Relaxed structures from a DFT study of interstitial H near the interface of SiO2 on Si0.75Ge0.25(001) strained to Si

They can include metastable forms and reference structures, such as a clean host or a free molecule. Learned potentials proposed many of the starting structures, and made any amorphous part.

A periodic cell (Ge40H13O138Si226, net moment 1 μB), relaxed in HSE06:
417
Lattice="10.8886 10.8886 0 -10.8886 10.8886 0 0.5327 0.1803 30.2467" pbc="T T T"
O -8.059 8.193 0.177
O 2.825 8.194 0.181
O -2.555 2.709 0.279
O -2.554 13.597 0.278
Si 1.669 7.098 0.617
Si -6.939 9.314 0.647
Si -6.468 15.009 0.646
Si 4.421 15.008 0.639
Si 1.674 17.985 0.614
Si 3.944 9.315 0.653
Si -9.595 12.16 0.716
Si 1.292 12.157 0.72
Si -3.422 7.373 0.788
Si -1.731 9.106 0.764
Si -3.63 12.45 0.777
Si 7.259 12.453 0.784
Si -3.421 18.265 0.785
Si -1.728 19.998 0.757
Si -1.438 3.778 0.855
Si -1.438 14.665 0.859
Si 2.834 5.419 1.862
Si 2.835 16.306 1.86
Si -2.561 5.518 1.992
Si -5.295 8.2 1.959
Si 0.103 8.2 1.983
Si 5.593 8.201 1.959
Si -8.06 10.917 1.983
Si 2.826 10.917 1.99
Si -2.562 16.408 1.99
Si 0.104 19.089 1.977
Si -2.585 10.848 2.109
Si 8.306 10.848 2.109
Si -5.203 13.649 2.061
Si 5.684 13.653 2.062
Si 0.067 2.607 2.182
Si 0.066 13.494 2.185
Si 1.519 4.067 3.32
Si -6.675 6.778 3.269
Si 4.213 6.78 3.27
Si -6.673 12.29 3.328
Si 4.215 12.292 3.329
Si 1.519 14.956 3.32
Si -3.889 4.144 3.406
Si -1.182 6.805 3.386
Si -9.411 9.546 3.351
Si -4.024 9.549 3.415
Si 1.476 9.546 3.357
Si 6.866 9.55 3.414
Si -3.888 15.033 3.404
Si -1.181 17.695 3.383
Si -1.265 12.171 3.524
Si 9.626 12.172 3.522
Si -8.012 8.169 4.664
Si -2.585 8.185 4.719
Si 2.877 8.169 4.667
Si -8.006 13.645 4.719
Si 2.882 13.646 4.72
Ge -5.347 16.337 4.748
Ge 5.541 16.337 4.749
Si -2.584 19.074 4.718
Si -2.572 2.753 4.784
Ge 0.154 5.407 4.758
Ge 0.13 10.821 4.844
Ge -5.373 10.912 4.787
Ge 5.517 10.913 4.787
Si -2.573 13.643 4.784
Ge 0.154 16.297 4.757
Ge 0.133 21.709 4.841
Ge 1.541 6.827 6.135
Si -6.726 9.502 6.136
Si 4.164 9.503 6.137
Ge -3.939 17.726 6.15
Ge 1.541 17.716 6.134
Si -1.217 4.059 6.173
Ge -3.94 6.838 6.151
Si -1.272 9.478 6.191
Ge -9.365 12.28 6.155
Ge -3.955 12.295 6.178
Ge 1.523 12.281 6.156
Ge 6.934 12.295 6.178
Si -1.217 14.948 6.173
Si -6.69 14.968 6.155
Si 4.198 14.968 6.155
Si -1.27 20.367 6.189
Si -2.575 5.424 7.519
Si 2.878 5.441 7.544
Si -5.344 8.197 7.528
Si 0.118 8.152 7.53
Si 5.546 8.197 7.528
Si -8.035 10.868 7.531
Si -2.591 10.882 7.546
Si 2.853 10.869 7.532
Si 8.299 10.882 7.546
Si -5.337 13.648 7.548
Si 5.552 13.648 7.548
Si -2.575 16.313 7.519
Si 2.877 16.331 7.544
Si 0.118 19.041 7.529
Si 0.127 2.727 7.558
Si 0.127 13.616 7.558
Si 1.519 4.065 8.89
Si -1.236 6.792 8.875
Si 4.206 6.834 8.905
Si -3.968 9.532 8.89
Si 1.484 9.509 8.879
Si 6.922 9.532 8.89
Si -6.701 12.271 8.864
Si -1.252 12.262 8.911
Si 4.188 12.272 8.864
Si 9.637 12.261 8.911
Si -3.931 14.968 8.892
Si 1.519 14.955 8.89
Si 6.957 14.968 8.892
Si -1.235 17.681 8.875
Si 4.205 17.723 8.905
Si 1.484 20.398 8.879
Si -2.593 8.158 10.216
Si -2.592 19.047 10.217
Ge 0.12 5.407 10.264
Si 2.848 8.197 10.274
Ge -5.359 10.914 10.263
Ge 0.111 10.86 10.281
Ge 5.53 10.914 10.263
Si -8.006 13.622 10.266
Si -2.591 13.632 10.292
Si 2.883 13.624 10.267
Si 8.298 13.632 10.292
Ge -5.308 16.329 10.278
Ge 0.121 16.297 10.265
Ge 5.58 16.329 10.278
Si 2.849 19.086 10.275
Ge 0.111 21.748 10.282
Si -1.29 9.474 11.629
Si 9.601 9.474 11.631
Si -1.233 4.066 11.69
Ge -3.914 6.829 11.691
Ge 1.512 6.791 11.676
Si -6.726 9.572 11.668
Si 4.163 9.571 11.667
Ge -9.356 12.254 11.671
Ge -3.999 12.305 11.705
Ge 1.533 12.255 11.67
Ge 6.89 12.305 11.706
Si -6.666 14.956 11.675
Si -1.232 14.955 11.689
Si 4.223 14.957 11.677
Ge -3.912 17.718 11.691
Ge 1.514 17.681 11.677
Si 0.145 2.716 13.031
Si 0.043 8.112 13.002
Si -5.342 8.238 12.984
Si 5.547 8.237 12.983
Si -2.658 10.817 12.978
Si 8.23 10.817 12.978
Si 0.146 13.606 13.031
Si 0.047 19.002 13.005
Si -2.555 5.426 13.085
Si 2.917 5.421 13.058
Si -8.03 10.901 13.126
Si 2.859 10.901 13.124
Si -2.553 16.315 13.085
Si 2.917 16.312 13.061
Si -5.362 13.675 13.157
Si 5.527 13.676 13.157
Si -1.277 12.177 14.234
Si 9.611 12.177 14.237
Si 1.42 9.437 14.306
Si 1.422 20.326 14.312
Si 1.553 4.046 14.388
Si 4.261 6.885 14.354
Si -4.014 9.525 14.409
Si 6.874 9.526 14.409
Si 1.553 14.936 14.389
Si 4.261 17.777 14.358
Si -1.251 6.804 14.48
Si 4.172 12.309 14.549
Si -3.914 15.02 14.486
Si 6.973 15.023 14.489
Si -1.248 17.691 14.48
Si -6.717 12.309 14.55
Si 0.008 10.759 15.578
Si 10.895 10.758 15.582
Si 2.803 8.155 15.685
Si -2.515 13.534 15.677
Si 8.371 13.534 15.678
Si 2.806 19.047 15.696
Ge 0.202 5.411 15.782
Ge 5.767 5.744 15.825
Ge -5.119 5.751 15.829
Si -2.634 8.216 15.791
Si 8.256 8.214 15.787
Ge 0.203 16.299 15.785
Si 3.007 2.969 15.937
Ge -5.312 10.915 15.885
Ge 5.575 10.915 15.886
Si 3.01 13.858 15.935
O 1.057 0.886 16.317
O 1.062 11.777 16.308
Si -0.821 3.627 16.948
Si -0.818 14.512 16.949
Si 4.199 4.604 17.062
Si 1.807 6.571 17.096
Si -6.928 9.615 17.087
Si 3.956 9.608 17.076
Si -1.483 9.757 17.068
Si 9.402 9.754 17.069
Si -3.595 12.053 17.127
Si 7.293 12.054 17.131
Si 4.2 15.495 17.06
Si 1.807 17.46 17.101
Si 0.794 2.022 17.441
O 2.302 2.633 17.437
Si 0.8 12.907 17.438
O 2.307 13.52 17.434
Ge -3.959 7.185 17.499
Ge 6.934 7.176 17.488
O 3.019 5.606 17.625
O -2.524 10.91 17.621
O 8.363 10.908 17.623
O 3.019 16.493 17.628
H -7.862 10.546 17.775
H 3.026 10.534 17.776
H -1.263 4.014 18.298
O -5.875 14.872 18.326
H -1.263 14.895 18.3
O 5.019 14.872 18.319
O 1.089 7.215 18.404
O -0.902 8.966 18.381
O -4.092 12.912 18.42
O 6.803 12.916 18.426
O 1.088 18.102 18.411
O -0.907 19.848 18.381
Si -5.555 8.575 18.616
Si 5.334 8.564 18.596
O 0.287 1.267 18.777
O 0.3 12.143 18.771
O -3.344 4.486 19.134
Si -0.261 7.685 19.144
Si -4.579 14.3 19.089
Si 6.317 14.309 19.087
O -3.352 15.365 19.139
Si -0.267 18.566 19.144
O -1.303 6.434 19.189
O -1.306 17.312 19.182
Si -2.88 6.034 19.378
O 5.917 9.87 19.424
Si -2.883 16.914 19.371
O -4.959 9.866 19.456
O 4.773 7.534 19.752
O -6.134 7.551 19.767
Si 0.012 1.271 20.363
Si 0.03 12.161 20.358
O 0.164 8.171 20.624
O -5.063 14.003 20.585
O 5.834 14.03 20.585
O 0.145 19.051 20.629
O -1.555 12.104 20.737
O 9.315 12.104 20.74
O 0.656 2.627 20.923
Si 5.613 10.442 20.911
O 0.672 13.526 20.9
O -3.14 6.326 20.966
Si -5.249 10.425 20.952
O -10.211 10.8 20.953
O 0.699 10.808 20.96
O -6.248 11.688 21.011
O 4.633 11.719 20.97
O -3.145 17.212 20.957
O -7.644 13.868 21.24
O 3.254 13.9 21.249
Si -6.317 7.69 21.375
Si 4.567 7.695 21.354
Si 4.71 13.264 21.446
O 7.016 10.915 21.531
Si -6.185 13.242 21.454
Si 0.044 9.463 21.585
O -3.849 10.918 21.561
O 1.583 15.887 21.65
Si 0.021 20.348 21.583
O 1.591 4.976 21.668
O 3.054 7.261 21.706
O 4.872 9.246 21.724
O 3.049 18.176 21.731
Si 1.779 3.358 21.812
O -5.948 9.217 21.783
O -1.538 9.728 21.825
O 9.327 9.725 21.819
Si -2.294 11.157 21.836
Si 8.567 11.152 21.829
Si 1.778 14.269 21.801
O -5.351 6.702 22.2
O 5.558 6.758 22.212
Si -3.861 6.126 22.408
Si -3.857 17.02 22.403
Si 2.344 6.091 22.563
Si 2.327 16.995 22.563
O -3.908 4.572 22.873
O -3.936 15.463 22.855
O 0.774 9.182 22.986
O -5.685 13.427 22.982
O 5.222 13.424 22.974
O 0.75 20.078 22.986
O 1.536 2.821 23.311
O -2.145 11.831 23.287
O 8.699 11.819 23.285
O 1.515 13.735 23.298
O 3.492 5.279 23.359
O 3.462 16.168 23.361
O -3.155 6.972 23.595
H 6.481 9.122 23.554
O -3.107 17.825 23.59
O 1.363 6.732 23.664
O 1.335 17.627 23.66
Si -4.694 14.397 23.819
Si 6.2 14.397 23.823
H 1.95 14.148 24.048
H 1.966 3.245 24.058
Si 0.672 8.098 24.173
Si 0.669 19.001 24.18
O -0.854 7.766 24.494
O -0.85 18.687 24.547
O -3.676 13.46 24.645
Si -2.797 12.106 24.727
Si 8.089 12.113 24.74
O 7.208 13.466 24.667
Si 3.93 5.133 24.895
Si -2.291 7.239 24.936
O -5.557 15.235 24.902
O 5.319 15.237 24.889
Si 3.914 16.017 24.892
Si -2.285 18.123 24.95
O -3.707 10.825 25.168
O 7.189 10.847 25.229
O 1.372 8.678 25.487
O 1.408 19.584 25.471
O 2.743 4.241 25.554
O 4.082 6.581 25.574
O 2.734 15.116 25.553
O 4.062 17.463 25.575
O -1.571 12.355 25.748
O 9.342 12.368 25.725
O -2.145 5.843 25.757
O -2.134 16.726 25.767
O -2.927 8.391 25.89
O 7.933 8.371 25.899
O -5.442 8.832 25.967
O 5.426 8.856 26.013
H -8.023 10.646 26.143
H 2.855 10.618 26.135
Si -4.004 9.572 26.16
Si 6.88 9.57 26.187
O 0.772 2.708 26.401
O 0.763 13.583 26.406
Si -6.341 7.667 26.664
Si 4.538 7.668 26.683
Si -8.725 9.471 26.668
Si 2.144 9.453 26.672
Si -0.723 2.255 26.867
Si 2.043 3.591 26.856
Si -0.733 13.136 26.877
Si 2.038 14.465 26.856
O -1.519 3.63 27.215
Si -1.905 5.209 27.226
O -1.522 14.514 27.227
Si -1.903 16.094 27.237
O -7.641 8.41 27.283
O 3.221 8.386 27.291
O -7.753 13.537 27.574
O 3.136 13.526 27.571
O -3.967 10.196 27.661
O 6.932 10.178 27.695
O -5.568 15.049 27.67
O 5.318 15.045 27.662
O 1.632 4.793 27.839
O -5.491 6.839 27.777
O 5.389 6.84 27.795
O 1.079 9.963 27.781
O 1.629 15.668 27.84
O 1.087 20.853 27.774
O -0.694 6.043 27.935
O -0.692 16.927 27.946
O -5.519 12.348 28.002
O 5.376 12.343 27.998
O -3.274 5.385 28.057
O -0.549 12.078 28.096
O 10.346 12.08 28.083
O -3.274 16.28 28.063
Si -6.309 13.73 28.264
Si 4.581 13.723 28.258
Si -4.853 16.348 28.348
Si 6.034 16.344 28.337
Si -4.729 11.133 28.738
Si 6.158 11.131 28.749
Si 0.583 5.545 28.804
Si 0.129 10.777 28.803
Si 11.023 10.78 28.793
Si 0.589 16.426 28.808
O -0.967 9.757 29.433
O 9.927 9.761 29.426
O 1.39 6.738 29.534
O 1.401 17.62 29.53
H -3.167 7.312 29.601
O -5.771 10.206 29.561
O 5.105 10.214 29.569
H -3.17 18.206 29.6
O -3.66 11.836 29.715
O 7.222 11.838 29.727
O -6.478 14.041 29.844
O 4.413 14.036 29.839
O 0.019 4.479 29.867
O 0.027 15.365 29.876
O 5.785 16.258 29.942
H 2.386 2.396 29.997
H 2.385 13.28 29.998
O -5.098 16.258 29.953
O -9.923 11.256 30.089
O 0.961 11.252 30.098

A periodic cell (Ge40H13O138Si226, charge -1), relaxed in HSE06:
417
Lattice="10.8886 10.8886 0 -10.8886 10.8886 0 0.5327 0.1803 30.2467" pbc="T T T"
O -8.073 8.199 0.165
O 2.816 8.196 0.174
O -2.567 2.714 0.274
O -2.562 13.604 0.275
Si 1.657 7.102 0.606
Si -6.952 9.321 0.636
Si 3.938 9.319 0.639
Si -6.479 15.019 0.649
Si 4.413 15.03 0.636
Si 1.655 17.995 0.599
Si 1.277 1.279 0.703
Si 1.288 12.164 0.718
Si -3.427 7.382 0.78
Si -1.736 9.118 0.751
Si -3.639 12.46 0.777
Si 7.244 12.457 0.772
Si -1.445 14.677 0.844
Si -3.426 18.271 0.781
Si -1.736 20.009 0.752
Si -1.453 3.782 0.857
Si 2.819 5.425 1.861
Si -5.304 8.208 1.95
Si 2.823 16.321 1.854
Si -2.57 5.526 1.992
Si 0.095 8.208 1.975
Si 5.585 8.205 1.951
Si -8.074 10.923 1.974
Si 2.824 10.921 1.983
Si -2.566 16.414 1.987
Si 0.096 19.099 1.974
Si -2.591 10.856 2.103
Si 8.293 10.856 2.104
Si -5.209 13.659 2.063
Si 5.677 13.664 2.054
Si 0.052 2.606 2.18
Si 0.061 13.507 2.175
Si 1.508 4.068 3.317
Si -6.682 6.787 3.265
Si 4.206 6.783 3.266
Si -6.682 12.294 3.322
Si 4.211 12.298 3.322
Si 1.515 14.964 3.315
Si -3.895 4.149 3.405
Si -1.186 6.811 3.382
Si 1.473 9.55 3.351
Si -9.416 9.551 3.35
Si -4.029 9.554 3.409
Si 6.858 9.552 3.409
Si -3.891 15.038 3.404
Si -1.186 17.7 3.38
Si -1.267 12.18 3.515
Si 9.614 12.174 3.522
Si -8.015 8.175 4.666
Si -2.589 8.19 4.715
Si 2.873 8.173 4.665
Si -8.012 13.648 4.717
Si 2.878 13.65 4.715
Ge -5.352 16.342 4.746
Ge 5.534 16.343 4.746
Si -2.589 19.078 4.715
Si -2.579 2.758 4.785
Ge 0.147 5.411 4.756
Ge 0.127 10.827 4.836
Ge -5.378 10.917 4.783
Ge 5.512 10.918 4.782
Si -2.574 13.647 4.783
Ge 0.15 16.302 4.755
Ge 0.126 21.713 4.84
Ge -3.942 6.84 6.148
Ge 1.539 6.828 6.134
Si -6.725 9.506 6.139
Si 4.161 9.507 6.135
Ge -3.942 17.729 6.149
Ge 1.54 17.718 6.135
Si -1.22 4.062 6.174
Si -1.272 9.482 6.187
Ge -9.369 12.283 6.155
Ge -3.956 12.297 6.176
Ge 1.521 12.283 6.152
Ge 6.931 12.297 6.179
Si -6.693 14.97 6.153
Si -1.217 14.951 6.173
Si 4.195 14.97 6.154
Si -1.274 20.368 6.189
Si -2.578 5.428 7.52
Si 2.877 5.444 7.545
Si -5.342 8.199 7.531
Si 0.117 8.156 7.53
Si 5.544 8.2 7.528
Si -8.037 10.872 7.533
Si -2.589 10.884 7.547
Si 2.851 10.871 7.53
Si 8.297 10.883 7.547
Si -5.338 13.65 7.548
Si 5.549 13.649 7.549
Si -2.576 16.315 7.518
Si 2.876 16.331 7.545
Si 0.116 19.042 7.53
Si 0.126 2.73 7.559
Si 0.129 13.617 7.557
Si 1.52 4.067 8.893
Si -1.235 6.793 8.877
Si 4.207 6.835 8.907
Si -3.961 9.532 8.895
Si 1.486 9.51 8.881
Si 6.921 9.532 8.893
Si -6.7 12.273 8.866
Si -1.247 12.261 8.912
Si 4.186 12.271 8.866
Si 9.637 12.262 8.912
Si -3.93 14.969 8.893
Si 1.521 14.952 8.893
Si 6.957 14.969 8.893
Si -1.237 17.68 8.877
Si 4.207 17.721 8.906
Si 1.484 20.398 8.88
Si -2.585 8.158 10.226
Si -2.593 19.045 10.22
Ge 0.123 5.41 10.269
Si 2.852 8.199 10.279
Ge -5.356 10.913 10.264
Ge 0.117 10.86 10.287
Ge 5.528 10.912 10.267
Si -8.001 13.626 10.271
Si -2.586 13.633 10.292
Si 2.887 13.621 10.273
Si 8.298 13.633 10.292
Ge -5.306 16.331 10.282
Ge 0.121 16.293 10.266
Ge 5.581 16.327 10.283
Si 2.849 19.083 10.274
Ge 0.112 21.748 10.283
Si -1.272 9.469 11.642
Si 9.601 9.473 11.633
Si -1.229 4.064 11.691
Ge -3.909 6.826 11.696
Ge 1.52 6.792 11.682
Si -6.722 9.566 11.667
Si 4.17 9.566 11.68
Ge 1.543 12.249 11.681
Ge -9.351 12.253 11.671
Ge -3.991 12.302 11.704
Ge 6.887 12.306 11.705
Si -6.662 14.961 11.684
Si -1.229 14.953 11.697
Si 4.227 14.953 11.686
Ge -3.911 17.717 11.7
Ge 1.516 17.676 11.677
Si 0.152 2.715 13.033
Si 0.067 8.113 13.025
Si -5.342 8.231 12.989
Si 5.551 8.231 13.003
Si -2.652 10.812 12.977
Si 8.223 10.815 12.974
Si 0.156 13.604 13.036
Si 0.047 18.994 13.002
Si -2.549 5.424 13.089
Si 2.924 5.431 13.072
Si -8.026 10.893 13.122
Si 2.87 10.896 13.142
Si -2.551 16.314 13.094
Si 2.919 16.309 13.066
Si -5.35 13.674 13.154
Si 5.532 13.672 13.17
Si -1.264 12.166 14.232
Si 9.607 12.174 14.222
Si 1.458 9.422 14.345
Si 1.426 20.315 14.305
Si 1.564 4.045 14.391
Si 4.269 6.883 14.388
Si -4.006 9.516 14.408
Si 6.881 9.526 14.419
Si 1.561 14.933 14.401
Si 4.26 17.771 14.369
Si -1.238 6.794 14.485
Si -6.704 12.302 14.537
Si -3.913 15.019 14.497
Si 6.984 15.02 14.497
Si -1.247 17.695 14.488
Si 4.187 12.301 14.571
Si 0.022 10.75 15.581
Si 10.9 10.759 15.559
Si -2.501 13.528 15.668
Si 8.39 13.532 15.679
Si 2.8 19.042 15.704
Ge 0.218 5.408 15.793
Ge -5.12 5.74 15.839
Si -2.627 8.202 15.789
Si 2.859 8.176 15.76
Si 8.266 8.224 15.799
Ge 0.204 16.299 15.791
Si 3.038 2.967 15.923
Ge 5.784 5.745 15.854
Ge -5.304 10.91 15.879
Ge 5.591 10.907 15.912
Si 3.019 13.857 15.951
O 1.079 0.928 16.212
O 1.062 11.785 16.306
Si -0.801 3.616 16.958
Si -0.816 14.51 16.954
Si 4.217 4.588 17.086
Si 1.826 6.565 17.116
Si -6.923 9.614 17.08
Si -1.473 9.741 17.065
Si 9.422 9.768 17.077
Si -3.578 12.045 17.113
Si 7.308 12.06 17.135
Si 4.203 15.492 17.09
Si 1.798 17.46 17.123
Si 4.017 9.629 17.185
Si 0.828 2.002 17.401
O 2.336 2.61 17.415
Si 0.8 12.906 17.446
O 2.305 13.521 17.443
Ge -3.95 7.172 17.501
Ge 6.92 7.213 17.494
O 3.01 5.564 17.63
O -2.517 10.895 17.61
O 8.388 10.925 17.622
O 3.018 16.498 17.634
H -7.853 10.549 17.767
H 3.044 10.583 17.78
H -1.266 3.989 18.306
H -1.271 14.896 18.299
O 1.087 7.189 18.421
O -0.901 8.94 18.372
O -4.061 12.914 18.399
O 6.79 12.944 18.387
O -5.875 14.833 18.351
O 5.011 14.894 18.359
O 1.077 18.083 18.438
O -0.885 19.845 18.372
Si -5.546 8.575 18.608
O 0.351 1.16 18.689
Si 5.357 8.54 18.74
O 0.294 12.134 18.769
Si -0.268 7.66 19.149
Si -4.544 14.296 19.085
Si 6.291 14.283 19.134
O -3.343 15.384 19.105
O -3.37 4.473 19.195
O -1.309 6.407 19.18
O -1.332 17.309 19.182
Si -0.288 18.556 19.159
Si -2.886 6.016 19.391
O -4.966 9.874 19.445
Si -2.917 16.941 19.371
O 4.709 7.341 19.659
O 6.056 9.634 19.697
O -6.12 7.548 19.755
Si 0.146 1.216 20.291
Si 0.032 12.139 20.36
O 0.127 8.149 20.632
O -4.943 13.973 20.598
O 5.788 13.958 20.605
O -1.557 12.077 20.729
O 9.499 12.254 20.732
O 0.075 19.019 20.659
O 0.938 2.517 20.765
Si -5.252 10.426 20.946
O -10.152 10.718 20.886
O 0.695 10.782 20.95
O 0.667 13.499 20.914
O -3.212 17.235 20.949
O -3.136 6.368 20.967
O -6.225 11.71 21.014
O 7.094 11.336 21.107
Si 4.365 7.623 21.241
Si 5.71 10.275 21.245
O 4.665 11.583 21.26
O 3.262 13.788 21.282
O -7.489 13.996 21.272
Si -6.323 7.689 21.361
O 2.902 6.995 21.541
O 4.349 9.184 21.471
Si 4.729 13.148 21.524
Si -6.086 13.258 21.471
Si 0.053 9.444 21.592
O -3.842 10.878 21.562
O 1.631 15.842 21.618
Si -0.049 20.359 21.56
O 9.279 9.848 21.708
Si 8.553 11.317 21.678
O 3.047 18.161 21.699
Si 1.885 3.232 21.828
O -5.975 9.224 21.763
Si -2.291 11.144 21.841
Si 1.803 14.219 21.803
O 1.456 4.798 21.876
O -1.523 9.724 21.872
O -5.35 6.721 22.201
O 5.448 6.82 22.167
Si -3.855 6.155 22.408
Si -3.972 17.1 22.383
H 6.321 9.681 22.473
Si 2.329 16.975 22.531
Si 2.281 5.978 22.599
O -3.88 4.605 22.875
O -4.004 15.542 22.871
O 0.8 9.152 22.981
O -5.585 13.39 23.003
O 5.203 13.496 23.041
O 0.637 20.088 22.991
O 8.648 11.872 23.206
O 1.696 2.49 23.25
O -2.164 11.854 23.277
O 1.491 13.747 23.315
O 3.493 5.25 23.384
O 3.465 16.182 23.363
O -3.155 7.016 23.591
O 1.315 17.625 23.597
O -3.231 17.901 23.59
O 1.376 6.709 23.714
Si -4.671 14.431 23.84
Si 6.218 14.447 23.84
H 1.963 2.947 24.049
H 1.989 14.126 24.042
Si 0.612 18.969 24.144
Si 0.69 8.088 24.181
O -0.843 7.778 24.507
O -0.891 18.591 24.509
Si -2.789 12.142 24.725
Si 8.074 12.13 24.671
O -3.61 13.533 24.667
O 7.222 13.509 24.687
Si 3.919 5.11 24.916
Si -2.291 7.272 24.931
O -5.574 15.2 24.94
O 5.367 15.331 24.905
Si 3.931 16.05 24.888
Si -2.356 18.13 24.924
O -3.722 10.876 25.174
O 7.173 10.86 25.171
O 1.376 8.687 25.496
O 1.342 19.529 25.458
O 2.727 4.22 25.568
O 4.071 6.558 25.6
O 2.773 15.129 25.564
O 4.038 17.508 25.561
O -1.548 12.343 25.741
O 9.336 12.359 25.672
O -2.166 5.873 25.755
O -2.239 16.733 25.761
O -2.926 8.434 25.878
O 7.942 8.413 25.886
O 5.43 8.85 25.967
O -5.446 8.865 25.966
H -8.108 10.635 26.045
Si 6.868 9.599 26.14
H 2.857 10.638 26.131
Si -4.008 9.608 26.151
O 0.752 2.7 26.392
O 0.764 13.612 26.392
Si -8.781 9.463 26.615
Si -6.358 7.703 26.651
Si 4.548 7.675 26.665
Si 2.157 9.468 26.669
Si -0.756 2.249 26.826
Si 2.038 14.491 26.847
Si 2.018 3.581 26.862
Si -0.726 13.15 26.862
O -1.545 3.632 27.179
Si -1.93 5.212 27.21
O -1.534 14.521 27.2
Si -1.94 16.097 27.215
O 3.242 8.408 27.286
O -7.663 8.45 27.256
O -7.784 13.533 27.6
O 3.107 13.541 27.593
O -3.971 10.219 27.66
O 6.903 10.21 27.653
O -5.609 15.07 27.682
O 5.282 15.067 27.664
O 1.051 20.862 27.737
O 1.603 4.786 27.84
O -5.515 6.864 27.768
O 5.407 6.862 27.789
O 1.095 9.976 27.787
O 1.617 15.699 27.823
O -0.722 6.037 27.939
O -0.718 16.934 27.91
O -3.301 5.389 28.043
O -5.532 12.365 28.002
O 5.354 12.364 28.005
O -0.532 12.1 28.091
O 10.301 12.082 28.056
O -3.288 16.253 28.089
Si -6.333 13.74 28.271
Si 4.558 13.741 28.264
Si 6.009 16.367 28.325
Si -4.869 16.36 28.35
Si -4.741 11.149 28.734
Si 6.144 11.143 28.729
Si 0.561 5.546 28.802
Si 0.134 10.791 28.795
Si 11 10.793 28.763
Si 0.562 16.445 28.782
O -0.969 9.772 29.422
O 9.918 9.772 29.423
O 1.373 6.74 29.527
O 1.367 17.638 29.52
H -3.17 7.313 29.595
O -5.782 10.217 29.555
O 5.101 10.217 29.556
H -3.169 18.207 29.595
O -3.676 11.848 29.718
O 7.211 11.84 29.715
O 4.402 14.053 29.847
O 0.007 4.485 29.876
O -6.483 14.041 29.856
O 0.003 15.382 29.852
O 5.767 16.282 29.934
H 2.379 2.426 30.013
O -9.928 11.282 30.045
H 2.382 13.281 29.993
O -5.123 16.277 29.957
O 0.952 11.257 30.105
